Relaxed structures: I41/amd WB(001) on P6/mmm LaZn5(10-10)

7 cells of WB(001) on 3 of LaZn5(10-10), with [1-20] along [1-213]; the film is strained by +3.0% and −3.5% in the plane and +0.5% along its normal. The learned potential PET-MAD placed the film on the substrate, for up to three pairs of terminations. DFT then relaxed up to 6 Å on each side of the interface, with the rest of the substrate held and the rest of the film rigid, and the same atoms of each slab alone.

The interface (42 B, 9 La, 42 W and 45 Zn atoms), relaxed in r2SCAN+rVV10:
138
Lattice="4.1829 5.4098 0 -8.3659 5.4098 0 0 0 40.32" pbc="T T F"
Zn -4.192 5.402 7.312
Zn -0.009 5.402 7.312
Zn 4.174 5.402 7.312
Zn -6.28 4.118 8.085
Zn -2.097 4.118 8.085
Zn 2.086 4.118 8.085
Zn -6.282 6.692 8.081
Zn -2.099 6.692 8.081
Zn 2.084 6.692 8.081
Zn -0.006 2.699 8.416
Zn -4.189 8.109 8.416
Zn -0.006 8.109 8.416
Zn -2.093 2.702 10.258
Zn 2.09 2.702 10.258
La -8.364 5.408 10.295
La -4.181 5.408 10.295
La 0.002 5.408 10.295
Zn -2.093 8.112 10.258
Zn 0 2.702 11.828
Zn -4.183 8.112 11.828
Zn -0.001 8.112 11.828
Zn -2.091 1.352 12.569
Zn -6.274 4.057 12.569
Zn -2.091 4.057 12.569
Zn 2.091 4.057 12.569
Zn -6.274 6.762 12.569
Zn -2.091 6.762 12.569
Zn 0 0 13.35
Zn -4.183 5.41 13.35
Zn 0 5.41 13.35
La -4.173 2.712 14.92
La -0.001 2.705 14.879
Zn -6.251 5.41 14.915
Zn -2.115 5.405 14.914
Zn 2.091 5.407 14.871
La -4.194 8.106 14.921
Zn 0 0.018 16.423
Zn 0 5.39 16.423
Zn -4.184 5.408 16.559
Zn -2.106 1.389 17.172
Zn 2.104 4.012 17.168
Zn -2.125 9.481 17.248
Zn -2.059 6.738 17.251
Zn -2.071 4.04 17.351
Zn -6.296 6.77 17.355
Zn -0.001 2.697 17.962
Zn -4.242 2.763 17.983
Zn -4.125 8.041 17.983
La 4.031 5.307 19.495
La 0.147 5.494 19.494
La -4.185 5.402 19.598
Zn -2.094 8.105 19.847
Zn 1.775 2.52 19.903
Zn -1.781 2.87 19.902
B -0.004 2.693 21.578
B -5.972 4.263 21.671
B -2.402 6.534 21.673
B -3.026 3.478 21.753
B -5.349 7.319 21.753
B 3.59 5 21.963
B 0.584 5.797 21.964
W -1.792 1.52 22.222
W 1.783 3.867 22.222
W -1.241 4.608 22.223
W -7.134 6.189 22.223
W -0.61 7.732 22.23
W -3.582 8.475 22.23
W -4.187 5.398 22.415
W -0.005 2.693 24.064
W -2.978 3.441 24.105
W -5.995 4.219 24.086
W 3.586 5.015 24.145
W 0.588 5.781 24.145
W -2.38 6.578 24.086
W -5.396 7.355 24.105
B -1.792 1.527 24.78
B 1.783 3.86 24.78
B -1.201 4.622 24.768
B -4.187 5.398 24.787
B -7.174 6.174 24.769
B -0.594 7.719 24.783
B -3.597 8.487 24.783
B -0.304 1.158 25.826
B 0.295 4.229 25.826
B -2.688 5.009 25.815
B -5.686 5.787 25.815
B 0.894 7.33 25.844
B -2.096 8.103 25.825
B -5.085 8.876 25.844
W 1.483 2.307 26.539
W -1.492 3.079 26.539
W -4.489 3.861 26.535
W -0.908 6.17 26.546
W -3.886 6.935 26.535
W -3.284 10.036 26.546
W 2.087 5.398 26.556
W -0.303 1.147 28.318
W 0.295 4.239 28.318
W -2.693 5.011 28.318
W -5.681 5.784 28.318
W 0.892 7.33 28.318
W -2.096 8.103 28.318
W -5.083 8.876 28.318
B 1.489 2.309 29.018
B -1.499 3.082 29.018
B -4.486 3.854 29.018
B 2.087 5.4 29.018
B -0.901 6.173 29.018
B -3.889 6.946 29.018
B -3.291 10.037 29.018
B -1.797 1.536 30.097
B 1.788 3.854 30.097
B -1.2 4.627 30.097
B -4.188 5.4 30.097
B -7.175 6.173 30.097
B -0.602 7.718 30.097
B -3.59 8.491 30.097
W -0.004 2.694 30.745
W -2.991 3.467 30.745
W -5.979 4.24 30.745
W 3.582 5.013 30.745
W 0.594 5.786 30.745
W -2.394 6.559 30.745
W -5.382 7.331 30.745
W -1.798 1.534 32.567
W 1.787 3.853 32.567
W -1.201 4.625 32.567
W -4.189 5.398 32.567
W -7.176 6.171 32.567
W -0.603 7.717 32.567
W -3.591 8.489 32.567
B -0.005 2.692 33.061
B -2.992 3.465 33.061
B -5.98 4.238 33.061
B 3.581 5.011 33.061
B 0.593 5.784 33.061
B -2.395 6.557 33.061
B -5.383 7.33 33.061

The strained slab of I41/amd WB(001) alone (42 B and 42 W atoms), relaxed in r2SCAN+rVV10:
84
Lattice="4.1829 5.4098 0 -8.3659 5.4098 0 0 0 25.6" pbc="T T F"
B -0.006 2.693 7.189
B -2.994 3.466 7.189
B -5.981 4.239 7.189
B 3.579 5.011 7.189
B 0.592 5.784 7.189
B -2.396 6.557 7.189
B -5.384 7.33 7.189
W -1.799 1.534 7.647
W 1.787 3.852 7.647
W -1.201 4.625 7.647
W -4.189 5.398 7.647
W -7.177 6.171 7.647
W -0.604 7.716 7.647
W -3.591 8.489 7.647
W -0.006 2.693 9.476
W -2.994 3.466 9.476
W -5.982 4.239 9.476
W 3.579 5.011 9.476
W 0.592 5.784 9.476
W -2.396 6.557 9.476
W -5.384 7.33 9.476
B -1.799 1.534 10.147
B 1.787 3.852 10.147
B -1.201 4.625 10.147
B -4.189 5.398 10.147
B -7.177 6.171 10.147
B -0.604 7.716 10.147
B -3.591 8.489 10.147
B -0.305 1.147 11.206
B 0.293 4.239 11.206
B -2.695 5.011 11.206
B -5.683 5.784 11.206
B 0.89 7.33 11.206
B -2.097 8.103 11.206
B -5.085 8.876 11.206
W 1.488 2.307 11.902
W -1.5 3.079 11.902
W -4.488 3.852 11.902
W 2.085 5.398 11.902
W -0.902 6.171 11.902
W -3.89 6.944 11.902
W -3.293 10.035 11.902
W -0.305 1.147 13.686
W 0.293 4.239 13.686
W -2.695 5.011 13.686
W -5.683 5.784 13.686
W 0.89 7.33 13.686
W -2.097 8.103 13.686
W -5.085 8.875 13.686
B 1.487 2.308 14.387
B -1.5 3.081 14.387
B -4.488 3.854 14.387
B 2.085 5.4 14.387
B -0.903 6.173 14.387
B -3.89 6.946 14.387
B -3.293 10.037 14.387
B -1.799 1.536 15.465
B 1.786 3.854 15.465
B -1.201 4.627 15.465
B -4.189 5.4 15.465
B -7.177 6.173 15.465
B -0.604 7.718 15.465
B -3.592 8.491 15.465
W -0.005 2.694 16.113
W -2.993 3.467 16.113
W -5.981 4.24 16.113
W 3.58 5.013 16.113
W 0.592 5.785 16.113
W -2.396 6.558 16.113
W -5.383 7.331 16.113
W -1.8 1.534 17.935
W 1.785 3.852 17.935
W -1.202 4.625 17.935
W -4.19 5.398 17.935
W -7.178 6.171 17.935
W -0.605 7.716 17.935
W -3.593 8.489 17.935
B -0.006 2.692 18.429
B -2.994 3.465 18.429
B -5.982 4.238 18.429
B 3.579 5.011 18.429
B 0.591 5.784 18.429
B -2.397 6.557 18.429
B -5.384 7.329 18.429

The interface (42 B, 9 La, 42 W and 45 Zn atoms), relaxed in r2SCAN+rVV10:
138
Lattice="4.1829 5.4098 0 -8.3659 5.4098 0 0 0 38.4" pbc="T T F"
Zn -6.28 4.127 6.546
Zn -2.097 4.127 6.546
Zn 2.086 4.127 6.546
Zn -6.279 6.687 6.543
Zn -2.096 6.687 6.543
Zn 2.087 6.687 6.543
Zn -0.006 2.7 6.896
Zn -4.189 8.11 6.896
Zn -0.006 8.11 6.896
La -4.182 5.407 8.556
La 0.001 5.407 8.556
La -4.182 10.817 8.556
Zn -2.094 2.702 8.717
Zn 2.089 2.702 8.717
Zn -2.094 8.112 8.717
Zn -0.002 2.702 10.184
Zn -4.185 8.111 10.184
Zn -0.002 8.111 10.184
Zn -6.275 4.071 10.951
Zn -2.092 4.071 10.951
Zn 2.09 4.071 10.951
Zn -6.276 6.751 10.957
Zn -2.093 6.751 10.957
Zn 2.09 6.751 10.957
Zn 0 0 11.697
Zn -4.183 5.41 11.697
Zn 0 5.41 11.697
La -4.183 2.705 13.259
La 0 2.705 13.259
Zn -6.274 5.41 13.259
Zn -2.091 5.41 13.259
Zn 2.091 5.41 13.259
La -4.183 8.115 13.259
Zn -4.151 5.387 14.832
Zn -0.039 5.432 14.835
Zn -0.003 0.001 14.882
Zn 2.068 4.126 15.438
Zn -6.257 6.693 15.443
Zn -6.261 4.073 15.653
Zn -2.095 4.082 15.688
Zn -2.099 6.733 15.688
Zn 2.066 6.741 15.661
Zn -0.006 8.111 16.344
Zn -0.106 2.668 16.375
Zn -4.101 8.141 16.37
Zn 2.079 2.713 17.377
La -4.163 5.337 18.004
La -0.025 5.474 18.005
Zn -1.963 2.651 18.129
Zn -2.241 8.154 18.102
La -8.351 5.402 18.187
Zn 0.503 2.856 19.089
Zn -4.724 7.949 19.088
Zn -0.022 8.11 19.052
B -0.934 3.496 20.574
B -3.919 4.264 20.645
B -0.324 6.539 20.645
B -3.31 7.304 20.583
B 2.06 2.696 20.717
B -6.914 5.035 20.682
B 2.668 5.765 20.672
W -2.676 2.279 21.068
W 0.882 4.617 21.14
W -2.121 5.401 21.11
W -5.128 6.185 21.136
W -1.568 8.523 21.061
W 0.268 1.494 21.214
W -4.515 9.309 21.215
W 2.06 2.696 23.02
W -0.93 3.467 22.962
W -3.92 4.232 22.95
W -6.896 5.006 23.012
W 2.65 5.795 23.011
W -0.326 6.57 22.951
W -3.316 7.335 22.963
B -2.721 2.312 23.648
B -2.123 5.401 23.624
B -1.525 8.49 23.649
B 0.267 1.531 23.677
B 0.858 4.627 23.652
B -5.104 6.176 23.651
B -4.513 9.27 23.678
B -1.229 1.932 24.707
B 2.355 4.246 24.724
B -0.634 5.019 24.68
B -3.613 5.783 24.68
B -6.601 6.556 24.723
B -0.032 8.106 24.684
B -3.017 8.869 24.709
W 0.556 3.089 25.422
W -2.424 3.861 25.403
W -5.398 4.624 25.416
W 4.151 5.401 25.434
W 1.152 6.179 25.415
W -1.823 6.941 25.404
W -4.802 7.713 25.422
W -1.227 1.923 27.194
W 2.358 4.241 27.194
W -0.629 5.014 27.194
W -3.617 5.787 27.194
W -6.605 6.56 27.194
W -0.032 8.106 27.194
W -3.02 8.878 27.194
B 0.565 3.084 27.895
B -2.422 3.857 27.895
B -5.41 4.63 27.895
B 4.151 5.403 27.895
B 1.163 6.176 27.895
B -1.825 6.949 27.895
B -4.813 7.721 27.895
B 0.267 1.538 28.973
B -2.721 2.311 28.973
B 0.864 4.63 28.973
B -2.124 5.403 28.973
B -5.112 6.176 28.973
B -1.526 8.494 28.973
B -4.514 9.267 28.973
W 2.06 2.697 29.621
W -0.928 3.47 29.621
W -3.916 4.243 29.621
W -6.903 5.016 29.621
W 2.658 5.788 29.621
W -0.33 6.561 29.621
W -3.318 7.334 29.621
W 0.266 1.537 31.443
W -2.722 2.31 31.443
W 0.863 4.628 31.443
W -2.125 5.401 31.443
W -5.112 6.174 31.443
W -1.527 8.492 31.443
W -4.515 9.265 31.443
B 2.059 2.695 31.937
B -0.929 3.468 31.937
B -3.916 4.241 31.937
B -6.904 5.014 31.937
B 2.657 5.787 31.937
B -0.331 6.56 31.937
B -3.319 7.332 31.937

The interface (42 B, 9 La, 42 W and 45 Zn atoms), relaxed in r2SCAN+rVV10:
138
Lattice="4.1829 5.4098 0 -8.3659 5.4098 0 0 0 38.4" pbc="T T F"
La -0.002 2.705 6.705
La -4.185 8.115 6.705
La -0.002 8.115 6.705
Zn -6.278 5.41 6.795
Zn -2.095 5.41 6.795
Zn 2.088 5.41 6.795
Zn -0.004 0.002 8.244
Zn -4.187 5.412 8.244
Zn -0.004 5.412 8.244
Zn -2.095 1.387 9.017
Zn -2.095 4.02 9.014
Zn 2.088 4.02 9.014
Zn -6.278 6.797 9.017
Zn -2.095 6.797 9.017
Zn -2.095 9.43 9.014
Zn -0.003 2.704 9.803
Zn -4.186 8.114 9.803
Zn -0.003 8.114 9.803
La 0.001 0 11.333
Zn -2.094 2.702 11.34
Zn 2.089 2.702 11.34
La -4.181 5.41 11.333
La 0.002 5.41 11.333
Zn -2.094 8.112 11.34
Zn -4.183 2.705 12.859
Zn 0 2.705 12.859
Zn -4.183 8.115 12.859
Zn -2.091 1.352 13.64
Zn -6.274 4.057 13.64
Zn -2.091 4.057 13.64
Zn 2.091 4.057 13.64
Zn -6.274 6.762 13.64
Zn -2.091 6.762 13.64
Zn 0 0 14.447
Zn -4.178 5.369 14.393
Zn -0.004 5.448 14.391
La 0.046 2.811 15.884
La -4.228 8.009 15.884
La 0.001 8.112 15.921
Zn -6.206 5.304 16.033
Zn 2.024 5.513 16.037
Zn -2.089 5.409 16.053
Zn -8.364 5.41 17.22
Zn -4.288 5.323 17.937
Zn 0.114 5.494 17.959
Zn -1.796 1.546 18.394
Zn -2.098 4.083 18.44
Zn -2.078 6.733 18.442
Zn -2.379 9.271 18.394
Zn 2.396 4.307 18.53
Zn -6.569 6.504 18.53
Zn -4.179 2.706 18.81
Zn 0.28 3.081 18.796
Zn -4.454 7.729 18.797
B -3.887 4.268 20.445
B -6.877 5.006 20.384
B 2.704 5.806 20.384
B -0.286 6.544 20.442
B -6.27 8.111 20.393
B -0.908 3.493 20.535
B -3.266 7.319 20.535
W 0.907 4.655 20.932
W -2.087 5.406 20.926
W -5.081 6.158 20.933
W 0.306 1.529 20.97
W -2.674 2.307 20.964
W -1.5 8.505 20.965
W -4.479 9.283 20.97
W -0.888 3.483 22.807
W -3.877 4.242 22.8
W -6.86 5.017 22.775
W 2.687 5.795 22.775
W -0.296 6.569 22.799
W -3.285 7.328 22.807
W -6.269 8.111 22.772
B 0.301 1.542 23.463
B -2.683 2.317 23.476
B 0.902 4.637 23.47
B -2.086 5.406 23.477
B -5.075 6.174 23.47
B -1.49 8.494 23.476
B -4.474 9.27 23.463
B -1.189 1.928 24.514
B 2.396 4.245 24.501
B -0.594 5.02 24.521
B -3.579 5.791 24.522
B -6.569 6.566 24.501
B 0.005 8.111 24.521
B -2.984 8.884 24.514
W 0.609 3.084 25.221
W -2.386 3.859 25.234
W -5.378 4.635 25.224
W -8.361 5.406 25.216
W 1.205 6.177 25.224
W -1.787 6.953 25.234
W -4.782 7.727 25.222
W -1.19 1.928 27.004
W 2.395 4.246 27.004
W -0.592 5.019 27.004
W -3.58 5.792 27.004
W -6.568 6.565 27.004
W 0.005 8.11 27.004
W -2.983 8.883 27.004
B 0.602 3.089 27.704
B -2.386 3.862 27.704
B -5.373 4.635 27.704
B -8.361 5.408 27.704
B 1.2 6.18 27.704
B -1.788 6.953 27.704
B -4.776 7.726 27.704
B 0.303 1.543 28.782
B -2.684 2.316 28.782
B 0.901 4.635 28.782
B -2.087 5.407 28.782
B -5.074 6.18 28.782
B -1.489 8.499 28.782
B -4.477 9.271 28.782
W -0.891 3.475 29.431
W -3.878 4.248 29.431
W -6.866 5.021 29.431
W 2.695 5.793 29.431
W -0.293 6.566 29.431
W -3.281 7.339 29.431
W -6.269 8.112 29.431
W 0.303 1.542 31.252
W -2.685 2.314 31.252
W 0.9 4.633 31.252
W -2.088 5.406 31.252
W -5.075 6.179 31.252
W -1.49 8.497 31.252
W -4.478 9.27 31.252
B -0.892 3.473 31.747
B -3.88 4.246 31.747
B -6.867 5.019 31.747
B 2.694 5.792 31.747
B -0.294 6.564 31.747
B -3.282 7.337 31.747
B -6.27 8.11 31.747
